Relaxed structures from a DFT study of the reaction MoO2Cl2 → MoO2Cl* + Cl* (dissociative adsorption) on bare Co(0001)

They can include metastable forms and reference structures, such as a clean host or a free molecule. Learned potentials proposed many of the starting structures, and made any amorphous part.

A slab (Cl2Co64MoO2, net moment 115 μB), relaxed in r2SCAN+rVV10 with the first 32 atoms held:
69
Lattice="9.8533 0 0 -4.9267 8.5332 0 0 0 25" pbc="T T F"
Co 0 1.422 6
Co 2.463 1.422 6
Co 4.927 1.422 6
Co 7.39 1.422 6
Co -1.232 3.555 6
Co 1.232 3.555 6
Co 3.695 3.555 6
Co 6.158 3.555 6
Co -2.463 5.689 6
Co 0 5.689 6
Co 2.463 5.689 6
Co 4.927 5.689 6
Co -3.695 7.822 6
Co -1.232 7.822 6
Co 1.232 7.822 6
Co 3.695 7.822 6
Co 1.232 0.711 8.001
Co 3.695 0.711 8.001
Co 6.158 0.711 8.001
Co 8.622 0.711 8.001
Co 0 2.844 8.001
Co 2.463 2.844 8.001
Co 4.927 2.844 8.001
Co 7.39 2.844 8.001
Co -1.232 4.978 8.001
Co 1.232 4.978 8.001
Co 3.695 4.978 8.001
Co 6.158 4.978 8.001
Co -2.463 7.111 8.001
Co 0 7.111 8.001
Co 2.463 7.111 8.001
Co 4.927 7.111 8.001
Co -0.002 1.425 10.049
Co 2.458 1.425 10.037
Co 4.921 1.422 10.048
Co 3.698 3.563 10.031
Co -2.503 5.71 10.046
Co 0.028 5.713 10.042
Co 1.224 7.819 10.05
Co 3.692 7.82 10.034
Co 7.38 1.437 10.079
Co -1.253 3.5 10.055
Co 1.212 3.564 10.081
Co 6.176 3.57 10.108
Co 2.458 5.677 10.068
Co 4.929 5.687 10.084
Co -3.694 7.826 10.067
Co -1.238 7.81 10.09
Co -1.265 4.95 11.821
Co 2.478 2.84 11.943
Co 1.218 0.74 11.964
Co 3.681 0.745 11.971
Co 6.142 0.684 11.96
Co 8.638 0.699 11.954
Co 4.91 2.841 11.956
Co 3.676 4.969 11.971
Co 2.451 7.107 11.958
Co 4.934 7.13 11.976
Co 0.033 2.854 12.076
Co 1.236 4.979 12.091
Co -2.453 7.142 12.063
Co -0.012 7.133 12.055
Co 7.324 2.73 12.219
Co 6.144 4.984 12.162
O -0.15 4.402 13.429
Mo -1.993 4.464 14.006
O 7.498 2.765 14.21
Cl -1.287 7.085 14.166
Cl 5.679 5.342 14.489

A slab (Cl2Co64MoO2, net moment 114.8 μB), relaxed in r2SCAN+rVV10 with the first 32 atoms held:
69
Lattice="9.8533 0 0 -4.9267 8.5332 0 0 0 25" pbc="T T F"
Co 0 1.422 6
Co 2.463 1.422 6
Co 4.927 1.422 6
Co 7.39 1.422 6
Co -1.232 3.555 6
Co 1.232 3.555 6
Co 3.695 3.555 6
Co 6.158 3.555 6
Co -2.463 5.689 6
Co 0 5.689 6
Co 2.463 5.689 6
Co 4.927 5.689 6
Co -3.695 7.822 6
Co -1.232 7.822 6
Co 1.232 7.822 6
Co 3.695 7.822 6
Co 1.232 0.711 8.001
Co 3.695 0.711 8.001
Co 6.158 0.711 8.001
Co 8.622 0.711 8.001
Co 0 2.844 8.001
Co 2.463 2.844 8.001
Co 4.927 2.844 8.001
Co 7.39 2.844 8.001
Co -1.232 4.978 8.001
Co 1.232 4.978 8.001
Co 3.695 4.978 8.001
Co 6.158 4.978 8.001
Co -2.463 7.111 8.001
Co 0 7.111 8.001
Co 2.463 7.111 8.001
Co 4.927 7.111 8.001
Co 2.456 1.418 10.042
Co 4.923 1.423 10.041
Co 7.386 1.432 10.048
Co 1.219 3.539 10.012
Co 2.478 5.705 10.042
Co -0.014 1.428 10.055
Co -1.232 3.583 10.089
Co 3.682 3.575 10.068
Co 6.16 3.564 10.051
Co -2.465 5.686 10.116
Co -0.025 5.706 10.09
Co 4.921 5.681 10.087
Co -3.695 7.815 10.052
Co -1.244 7.817 10.071
Co 1.23 7.813 10.084
Co 3.686 7.822 10.065
Co 2.459 2.807 11.948
Co 1.242 4.918 11.905
Co 1.211 0.713 11.961
Co 3.679 0.739 11.965
Co 6.161 0.739 11.964
Co 8.619 0.717 11.977
Co 4.923 2.845 11.952
Co 7.398 2.84 11.969
Co 0 2.851 11.992
Co 6.124 4.943 12.037
Co -2.496 7.127 12.033
Co 2.467 7.119 12.045
Co 4.922 7.134 11.96
Co -0.021 7.203 12.035
Co 3.712 4.945 12.08
Co -1.155 4.974 12.203
O 2.344 5.588 13.447
Cl -2.597 5.657 13.93
Mo 0.582 5.435 14.15
Cl 0.046 7.694 14.507
O 0.304 4.168 15.217

A slab (Cl2Co64MoO2, net moment 114.5 μB), relaxed in r2SCAN+rVV10 with the first 32 atoms held:
69
Lattice="9.8533 0 0 -4.9267 8.5332 0 0 0 25" pbc="T T F"
Co 0 1.422 6
Co 2.463 1.422 6
Co 4.927 1.422 6
Co 7.39 1.422 6
Co -1.232 3.555 6
Co 1.232 3.555 6
Co 3.695 3.555 6
Co 6.158 3.555 6
Co -2.463 5.689 6
Co 0 5.689 6
Co 2.463 5.689 6
Co 4.927 5.689 6
Co -3.695 7.822 6
Co -1.232 7.822 6
Co 1.232 7.822 6
Co 3.695 7.822 6
Co 1.232 0.711 8.001
Co 3.695 0.711 8.001
Co 6.158 0.711 8.001
Co 8.622 0.711 8.001
Co 0 2.844 8.001
Co 2.463 2.844 8.001
Co 4.927 2.844 8.001
Co 7.39 2.844 8.001
Co -1.232 4.978 8.001
Co 1.232 4.978 8.001
Co 3.695 4.978 8.001
Co 6.158 4.978 8.001
Co -2.463 7.111 8.001
Co 0 7.111 8.001
Co 2.463 7.111 8.001
Co 4.927 7.111 8.001
Co -0.002 1.422 10.044
Co 6.156 3.538 10.039
Co 1.226 3.559 10.038
Co 2.453 5.699 10.039
Co 4.911 5.708 10.013
Co 2.46 1.418 10.051
Co 4.915 1.431 10.081
Co 7.384 1.433 10.063
Co -1.245 3.572 10.09
Co 3.709 3.559 10.067
Co -2.443 5.703 10.113
Co -0.016 5.699 10.076
Co -3.682 7.811 10.087
Co -1.244 7.827 10.113
Co 1.215 7.826 10.051
Co 3.694 7.833 10.053
Co 3.656 5 11.949
Co 6.082 5.001 11.915
Co 1.215 0.712 11.967
Co 6.175 0.702 11.959
Co 8.621 0.713 11.973
Co 3.679 0.763 12.029
Co 0.016 2.828 11.955
Co 2.458 2.849 11.952
Co 7.388 2.832 12.033
Co 1.253 4.972 11.958
Co 0.03 7.123 12.031
Co 2.465 7.122 11.96
Co 4.914 7.112 11.988
Co 4.885 2.846 12.066
Co -1.139 4.95 12.094
Co -2.529 7.079 12.208
O 6.152 3.712 13.477
Cl -1.14 7.976 13.91
O -1.18 4.888 14.123
Mo -2.874 5.282 14.095
Cl 5.904 6.395 15.755

A slab (Cl2Co64MoO2, net moment 114.6 μB), relaxed in r2SCAN+rVV10 with the first 32 atoms held:
69
Lattice="9.8533 0 0 -4.9267 8.5332 0 0 0 25" pbc="T T F"
Co 0 1.422 6
Co 2.463 1.422 6
Co 4.927 1.422 6
Co 7.39 1.422 6
Co -1.232 3.556 6
Co 1.232 3.556 6
Co 3.695 3.556 6
Co 6.158 3.556 6
Co -2.463 5.689 6
Co 0 5.689 6
Co 2.463 5.689 6
Co 4.927 5.689 6
Co -3.695 7.822 6
Co -1.232 7.822 6
Co 1.232 7.822 6
Co 3.695 7.822 6
Co 1.232 0.711 8.001
Co 3.695 0.711 8.001
Co 6.158 0.711 8.001
Co 8.622 0.711 8.001
Co 0 2.844 8.001
Co 2.463 2.844 8.001
Co 4.927 2.844 8.001
Co 7.39 2.844 8.001
Co -1.232 4.978 8.001
Co 1.232 4.978 8.001
Co 3.695 4.978 8.001
Co 6.158 4.978 8.001
Co -2.463 7.111 8.001
Co 0 7.111 8.001
Co 2.463 7.111 8.001
Co 4.927 7.111 8.001
Co 4.93 1.44 10.035
Co 7.388 1.422 10.034
Co -2.467 5.638 10.006
Co 2.459 5.701 10.034
Co -3.735 7.845 10.033
Co -1.193 7.831 10.047
Co -0.009 1.44 10.058
Co 2.453 1.434 10.061
Co -1.227 3.57 10.064
Co 1.24 3.56 10.072
Co 3.678 3.559 10.072
Co 6.148 3.567 10.062
Co -0.022 5.715 10.112
Co 4.94 5.714 10.1
Co 1.212 7.814 10.092
Co 3.698 7.815 10.086
Co -2.488 7.05 11.781
Co 1.214 0.728 12.006
Co 3.712 0.746 11.965
Co 6.157 0.723 11.961
Co 8.613 0.718 11.971
Co 7.386 2.816 11.951
Co -0.01 2.867 11.963
Co 4.934 2.866 11.955
Co 1.219 5 11.969
Co 3.699 4.991 11.969
Co 2.447 7.099 11.977
Co 2.459 2.876 12.083
Co -1.22 4.938 12.087
Co 6.146 4.948 12.076
Co 4.921 7.145 12.151
Co 0.003 7.153 12.28
O 2.524 1.125 13.519
Mo -2.221 7.808 13.901
Cl -2.445 5.153 14.109
O -0.511 7.51 14.203
Cl 5.289 7.639 14.577

A slab (Cl2Co64MoO2, net moment 114.7 μB), relaxed in r2SCAN+rVV10 with the first 32 atoms held:
69
Lattice="9.8533 0 0 -4.9267 8.5332 0 0 0 25" pbc="T T F"
Co 0 1.422 6
Co 2.463 1.422 6
Co 4.927 1.422 6
Co 7.39 1.422 6
Co -1.232 3.555 6
Co 1.232 3.555 6
Co 3.695 3.555 6
Co 6.158 3.555 6
Co -2.463 5.689 6
Co 0 5.689 6
Co 2.463 5.689 6
Co 4.927 5.689 6
Co -3.695 7.822 6
Co -1.232 7.822 6
Co 1.232 7.822 6
Co 3.695 7.822 6
Co 1.232 0.711 8.001
Co 3.695 0.711 8.001
Co 6.158 0.711 8.001
Co 8.622 0.711 8.001
Co 0 2.844 8.001
Co 2.463 2.844 8.001
Co 4.927 2.844 8.001
Co 7.39 2.844 8.001
Co -1.232 4.978 8.001
Co 1.232 4.978 8.001
Co 3.695 4.978 8.001
Co 6.158 4.978 8.001
Co -2.463 7.111 8.001
Co 0 7.111 8.001
Co 2.463 7.111 8.001
Co 4.927 7.111 8.001
Co 1.233 3.555 10.043
Co 6.152 3.552 10.026
Co 4.913 5.707 10.039
Co -0.013 1.415 10.053
Co 2.458 1.425 10.051
Co 4.925 1.423 10.05
Co 7.395 1.422 10.068
Co -1.239 3.574 10.07
Co 3.695 3.561 10.057
Co -2.448 5.701 10.133
Co -0.014 5.681 10.063
Co 2.46 5.704 10.062
Co -3.694 7.81 10.086
Co -1.251 7.825 10.061
Co 1.235 7.821 10.055
Co 3.688 7.828 10.103
Co -0.007 7.113 11.943
Co 1.242 0.742 11.955
Co 3.701 0.731 11.968
Co 6.133 0.724 11.965
Co 8.621 0.756 12.048
Co 0.015 2.834 11.951
Co 7.364 2.847 11.96
Co 2.465 2.854 11.974
Co 4.928 2.852 11.987
Co 1.25 4.974 11.958
Co 3.693 4.954 11.973
Co 6.111 4.95 11.972
Co 4.938 7.075 12.033
Co -1.178 4.932 12.114
Co 2.419 7.095 12.051
Co -2.464 7.177 12.119
Cl 3.683 7.846 13.87
O -1.297 4.689 14.086
Mo -2.893 5.43 14.108
O -2.657 7.173 14.096
Cl 5.476 4.602 15.614

A slab (Cl2Co64MoO2, net moment 114.7 μB), relaxed in r2SCAN+rVV10 with the first 32 atoms held:
69
Lattice="9.8533 0 0 -4.9267 8.5332 0 0 0 25" pbc="T T F"
Co 0 1.422 6
Co 2.463 1.422 6
Co 4.927 1.422 6
Co 7.39 1.422 6
Co -1.232 3.555 6
Co 1.232 3.555 6
Co 3.695 3.555 6
Co 6.158 3.555 6
Co -2.463 5.689 6
Co 0 5.689 6
Co 2.463 5.689 6
Co 4.927 5.689 6
Co -3.695 7.822 6
Co -1.232 7.822 6
Co 1.232 7.822 6
Co 3.695 7.822 6
Co 1.232 0.711 8.001
Co 3.695 0.711 8.001
Co 6.158 0.711 8.001
Co 8.622 0.711 8.001
Co 0 2.844 8.001
Co 2.463 2.844 8.001
Co 4.927 2.844 8.001
Co 7.39 2.844 8.001
Co -1.232 4.978 8.001
Co 1.232 4.978 8.001
Co 3.695 4.978 8.001
Co 6.158 4.978 8.001
Co -2.463 7.111 8.001
Co 0 7.111 8.001
Co 2.463 7.111 8.001
Co 4.927 7.111 8.001
Co 7.384 1.43 10.033
Co 3.698 3.555 10.034
Co -2.467 5.649 10.033
Co 1.244 7.823 10.036
Co -3.747 7.854 10.006
Co -1.208 7.86 10.046
Co 0.01 1.429 10.065
Co 2.471 1.398 10.115
Co 4.904 1.419 10.09
Co -1.227 3.547 10.061
Co 1.235 3.566 10.071
Co 6.148 3.57 10.086
Co -0.001 5.682 10.059
Co 2.455 5.681 10.07
Co 4.952 5.698 10.103
Co 3.694 7.816 10.062
Co -2.533 7.126 11.779
Co 6.16 0.712 11.959
Co 8.588 0.73 11.951
Co 0.009 2.834 11.966
Co 2.472 2.828 11.971
Co 4.903 2.844 11.978
Co 7.386 2.841 11.973
Co -1.228 4.963 12.012
Co 3.707 4.981 11.969
Co 0.035 7.11 11.968
Co 2.479 7.115 11.955
Co 1.197 0.747 12.087
Co 1.258 4.962 12.072
Co 4.889 7.124 12.077
Co 6.18 4.963 12.158
Co 3.727 0.699 12.283
O -0.246 5.905 13.531
Mo -1.758 6.984 13.904
Cl -4.172 8.125 14.111
O 3.765 0.082 14.204
Cl 6.776 5.041 14.58

A slab (Cl2Co64MoO2, net moment 114.7 μB), relaxed in r2SCAN+rVV10 with the first 32 atoms held:
69
Lattice="9.8533 0 0 -4.9267 8.5332 0 0 0 25" pbc="T T F"
Co 0 1.422 6
Co 2.463 1.422 6
Co 4.927 1.422 6
Co 7.39 1.422 6
Co -1.232 3.555 6
Co 1.232 3.555 6
Co 3.695 3.555 6
Co 6.158 3.555 6
Co -2.463 5.689 6
Co 0 5.689 6
Co 2.463 5.689 6
Co 4.927 5.689 6
Co -3.695 7.822 6
Co -1.232 7.822 6
Co 1.232 7.822 6
Co 3.695 7.822 6
Co 1.232 0.711 8.001
Co 3.695 0.711 8.001
Co 6.158 0.711 8.001
Co 8.622 0.711 8.001
Co 0 2.844 8.001
Co 2.463 2.844 8.001
Co 4.927 2.844 8.001
Co 7.39 2.844 8.001
Co -1.232 4.978 8.001
Co 1.232 4.978 8.001
Co 3.695 4.978 8.001
Co 6.158 4.978 8.001
Co -2.463 7.111 8.001
Co 0 7.111 8.001
Co 2.463 7.111 8.001
Co 4.927 7.111 8.001
Co 2.461 1.419 10.039
Co 7.378 1.421 10.04
Co -1.24 3.563 10.038
Co 1.23 3.557 10.04
Co -2.456 5.705 10.048
Co 2.467 5.684 10.048
Co 1.218 7.828 10.044
Co -0.003 1.423 10.05
Co 4.907 1.435 10.077
Co 6.14 3.54 10.051
Co 3.705 3.563 10.094
Co 0.003 5.696 10.059
Co 4.901 5.723 10.091
Co -3.692 7.8 10.116
Co -1.244 7.817 10.095
Co 3.699 7.824 10.058
Co 6.207 4.996 11.93
Co 2.439 7.099 11.943
Co 1.222 0.74 11.963
Co 3.676 0.727 11.998
Co 6.139 0.726 11.969
Co 8.594 0.742 11.961
Co 2.441 2.839 11.951
Co 7.415 2.831 11.955
Co -0.003 2.861 11.965
Co -1.205 4.957 11.973
Co 1.248 4.973 11.968
Co 0.011 7.104 11.996
Co 4.942 2.852 12.121
Co 3.688 4.953 12.069
Co 4.852 7.221 12.119
Co -2.465 7.078 12.174
O 5.073 4.401 13.43
Mo 6.071 5.939 14.119
O 4.795 7.116 14.131
Cl -1.955 7.617 14.364
Cl 6.992 4.74 15.847

A slab (Cl2Co64MoO2, net moment 114.7 μB), relaxed in r2SCAN+rVV10 with the first 32 atoms held:
69
Lattice="9.8533 0 0 -4.9267 8.5332 0 0 0 25" pbc="T T F"
Co 0 1.422 6
Co 2.463 1.422 6
Co 4.927 1.422 6
Co 7.39 1.422 6
Co -1.232 3.556 6
Co 1.232 3.556 6
Co 3.695 3.556 6
Co 6.158 3.556 6
Co -2.463 5.689 6
Co 0 5.689 6
Co 2.463 5.689 6
Co 4.927 5.689 6
Co -3.695 7.822 6
Co -1.232 7.822 6
Co 1.232 7.822 6
Co 3.695 7.822 6
Co 1.232 0.711 8.001
Co 3.695 0.711 8.001
Co 6.158 0.711 8.001
Co 8.622 0.711 8.001
Co 0 2.844 8.001
Co 2.463 2.844 8.001
Co 4.927 2.844 8.001
Co 7.39 2.844 8.001
Co -1.232 4.978 8.001
Co 1.232 4.978 8.001
Co 3.695 4.978 8.001
Co 6.158 4.978 8.001
Co -2.463 7.111 8.001
Co 0 7.111 8.001
Co 2.463 7.111 8.001
Co 4.927 7.111 8.001
Co 7.381 1.424 10.033
Co -1.227 3.546 10.038
Co 3.696 3.553 10.036
Co -2.484 5.647 10.046
Co -1.197 7.845 10.031
Co -3.749 7.852 10.006
Co 0.004 1.428 10.063
Co 2.468 1.396 10.1
Co 4.91 1.425 10.086
Co 1.234 3.566 10.068
Co 6.148 3.575 10.088
Co 0.004 5.694 10.062
Co 2.457 5.681 10.068
Co 4.951 5.694 10.112
Co 1.24 7.822 10.063
Co 3.693 7.81 10.066
Co -2.51 7.162 11.773
Co 6.158 0.717 11.973
Co 8.59 0.731 11.953
Co 0.004 2.833 11.956
Co 2.467 2.832 11.969
Co 7.39 2.844 11.959
Co 4.917 2.864 11.979
Co -1.212 4.952 11.976
Co 3.716 4.979 11.97
Co 0.014 7.112 12.02
Co 2.475 7.109 11.967
Co 1.201 0.734 12.072
Co 1.263 4.963 12.06
Co 4.881 7.126 12.084
Co 3.716 0.699 12.154
Co 6.183 4.96 12.278
O -0.337 5.809 13.553
Mo -2.024 6.584 13.901
Cl -4.236 8.107 14.112
O 6.708 5.257 14.201
Cl 3.913 0.169 14.578

A slab (Cl2Co64MoO2, net moment 114.7 μB), relaxed in r2SCAN+rVV10 with the first 32 atoms held:
69
Lattice="9.8533 0 0 -4.9267 8.5332 0 0 0 25" pbc="T T F"
Co 0 1.422 6
Co 2.463 1.422 6
Co 4.927 1.422 6
Co 7.39 1.422 6
Co -1.232 3.555 6
Co 1.232 3.555 6
Co 3.695 3.555 6
Co 6.158 3.555 6
Co -2.463 5.689 6
Co 0 5.689 6
Co 2.463 5.689 6
Co 4.927 5.689 6
Co -3.695 7.822 6
Co -1.232 7.822 6
Co 1.232 7.822 6
Co 3.695 7.822 6
Co 1.232 0.711 8.001
Co 3.695 0.711 8.001
Co 6.158 0.711 8.001
Co 8.622 0.711 8.001
Co 0 2.844 8.001
Co 2.463 2.844 8.001
Co 4.927 2.844 8.001
Co 7.39 2.844 8.001
Co -1.232 4.978 8.001
Co 1.232 4.978 8.001
Co 3.695 4.978 8.001
Co 6.158 4.978 8.001
Co -2.463 7.111 8.001
Co 0 7.111 8.001
Co 2.463 7.111 8.001
Co 4.927 7.111 8.001
Co -0.01 1.418 10.04
Co 7.385 1.423 10.049
Co 2.457 5.694 10.035
Co 4.929 5.687 10.049
Co -1.245 7.81 10.043
Co 2.456 1.446 10.085
Co 4.924 1.44 10.074
Co 3.688 3.532 10.104
Co -1.239 3.568 10.053
Co 1.244 3.551 10.073
Co 6.138 3.56 10.079
Co -2.467 5.688 10.101
Co -0.017 5.688 10.063
Co -3.686 7.819 10.066
Co 1.219 7.826 10.051
Co 3.691 7.82 10.05
Co 3.684 4.99 11.947
Co 1.215 0.696 11.971
Co 3.693 0.673 11.973
Co 6.165 0.692 11.978
Co 8.623 0.71 11.967
Co -0.02 2.84 11.952
Co 7.403 2.824 11.954
Co 1.224 5.001 11.956
Co 6.118 4.986 12.024
Co 0.009 7.133 11.974
Co 2.456 7.108 11.967
Co 4.901 7.127 11.961
Co 2.393 2.873 12.145
Co 4.974 2.86 12.104
Co -1.2 4.962 12.051
Co -2.467 7.159 12.074
Cl -2.488 5.635 13.868
Mo 3.721 1.685 14.11
O 2.292 2.715 14.111
O 5.133 2.737 14.081
Cl 3.787 0.027 15.657

A slab (Cl2Co64MoO2, net moment 114.7 μB), relaxed in r2SCAN+rVV10 with the first 32 atoms held:
69
Lattice="9.8533 0 0 -4.9267 8.5332 0 0 0 25" pbc="T T F"
Co 0 1.422 6
Co 2.463 1.422 6
Co 4.927 1.422 6
Co 7.39 1.422 6
Co -1.232 3.555 6
Co 1.232 3.555 6
Co 3.695 3.555 6
Co 6.158 3.555 6
Co -2.463 5.689 6
Co 0 5.689 6
Co 2.463 5.689 6
Co 4.927 5.689 6
Co -3.695 7.822 6
Co -1.232 7.822 6
Co 1.232 7.822 6
Co 3.695 7.822 6
Co 1.232 0.711 8.001
Co 3.695 0.711 8.001
Co 6.158 0.711 8.001
Co 8.622 0.711 8.001
Co 0 2.844 8.001
Co 2.463 2.844 8.001
Co 4.927 2.844 8.001
Co 7.39 2.844 8.001
Co -1.232 4.978 8.001
Co 1.232 4.978 8.001
Co 3.695 4.978 8.001
Co 6.158 4.978 8.001
Co -2.463 7.111 8.001
Co 0 7.111 8.001
Co 2.463 7.111 8.001
Co 4.927 7.111 8.001
Co 7.389 1.43 10.047
Co 1.217 3.564 10.045
Co 2.46 5.696 10.033
Co -1.251 7.798 10.025
Co 3.692 7.826 10.044
Co 0.007 1.418 10.087
Co 2.452 1.415 10.082
Co 4.932 1.455 10.053
Co 3.702 3.539 10.076
Co -1.237 3.559 10.069
Co 6.135 3.562 10.1
Co -2.476 5.686 10.098
Co -0.024 5.689 10.058
Co 4.93 5.698 10.053
Co -3.689 7.831 10.082
Co 1.218 7.828 10.053
Co 3.764 0.644 11.931
Co 1.227 5.019 11.942
Co 3.682 4.991 11.947
Co 6.165 0.704 11.978
Co 8.603 0.704 11.967
Co -0.008 2.847 12.011
Co 7.388 2.823 11.967
Co 2.401 2.904 11.973
Co -1.205 4.957 12.044
Co 6.108 4.982 12.032
Co 0.02 7.114 11.967
Co 2.464 7.111 11.969
Co 4.912 7.146 11.965
Co 1.222 0.726 12.129
Co 4.895 2.837 12.144
Co -2.469 7.168 12.065
O 1.547 2.036 13.625
Cl -2.477 5.63 13.858
Mo 3.208 1.312 14.062
Cl 4.799 2.933 14.61
O -1.73 8.531 15.118

A slab (Cl2Co64MoO2, net moment 114.8 μB), relaxed in r2SCAN+rVV10 with the first 32 atoms held:
69
Lattice="9.8533 0 0 -4.9267 8.5332 0 0 0 25" pbc="T T F"
Co 0 1.422 6
Co 2.463 1.422 6
Co 4.927 1.422 6
Co 7.39 1.422 6
Co -1.232 3.556 6
Co 1.232 3.556 6
Co 3.695 3.556 6
Co 6.158 3.556 6
Co -2.463 5.689 6
Co 0 5.689 6
Co 2.463 5.689 6
Co 4.927 5.689 6
Co -3.695 7.822 6
Co -1.232 7.822 6
Co 1.232 7.822 6
Co 3.695 7.822 6
Co 1.232 0.711 8.001
Co 3.695 0.711 8.001
Co 6.158 0.711 8.001
Co 8.622 0.711 8.001
Co 0 2.844 8.001
Co 2.463 2.844 8.001
Co 4.927 2.844 8.001
Co 7.39 2.844 8.001
Co -1.232 4.978 8.001
Co 1.232 4.978 8.001
Co 3.695 4.978 8.001
Co 6.158 4.978 8.001
Co -2.463 7.111 8.001
Co 0 7.111 8.001
Co 2.463 7.111 8.001
Co 4.927 7.111 8.001
Co 7.392 1.421 10.05
Co 1.245 3.542 10.041
Co -1.229 3.561 10.049
Co -0.027 5.715 10.016
Co 4.929 5.689 10.03
Co 0 1.421 10.05
Co 2.473 1.429 10.094
Co 4.922 1.418 10.076
Co 3.686 3.543 10.068
Co 6.152 3.55 10.054
Co -2.464 5.706 10.063
Co 2.467 5.712 10.087
Co -3.686 7.829 10.058
Co -1.235 7.835 10.098
Co 1.238 7.807 10.098
Co 3.673 7.817 10.078
Co 1.134 4.975 11.923
Co 6.182 4.98 11.95
Co 4.938 7.109 11.945
Co 1.216 0.737 11.973
Co 6.186 0.715 11.966
Co 8.627 0.708 11.976
Co 0.004 2.841 11.984
Co 4.966 2.828 12.022
Co 7.39 2.844 11.97
Co -1.244 4.944 11.967
Co 3.746 4.96 11.955
Co 0.022 7.087 12.037
Co 3.702 0.741 12.052
Co 2.456 2.865 12.084
Co -2.503 7.101 12.055
Co 2.491 7.112 12.191
O 3.434 3.858 13.652
Cl -1.23 7.831 13.876
Mo 2.044 5.014 14.002
O 2.567 6.679 14.162
Cl 0.52 4.255 15.504
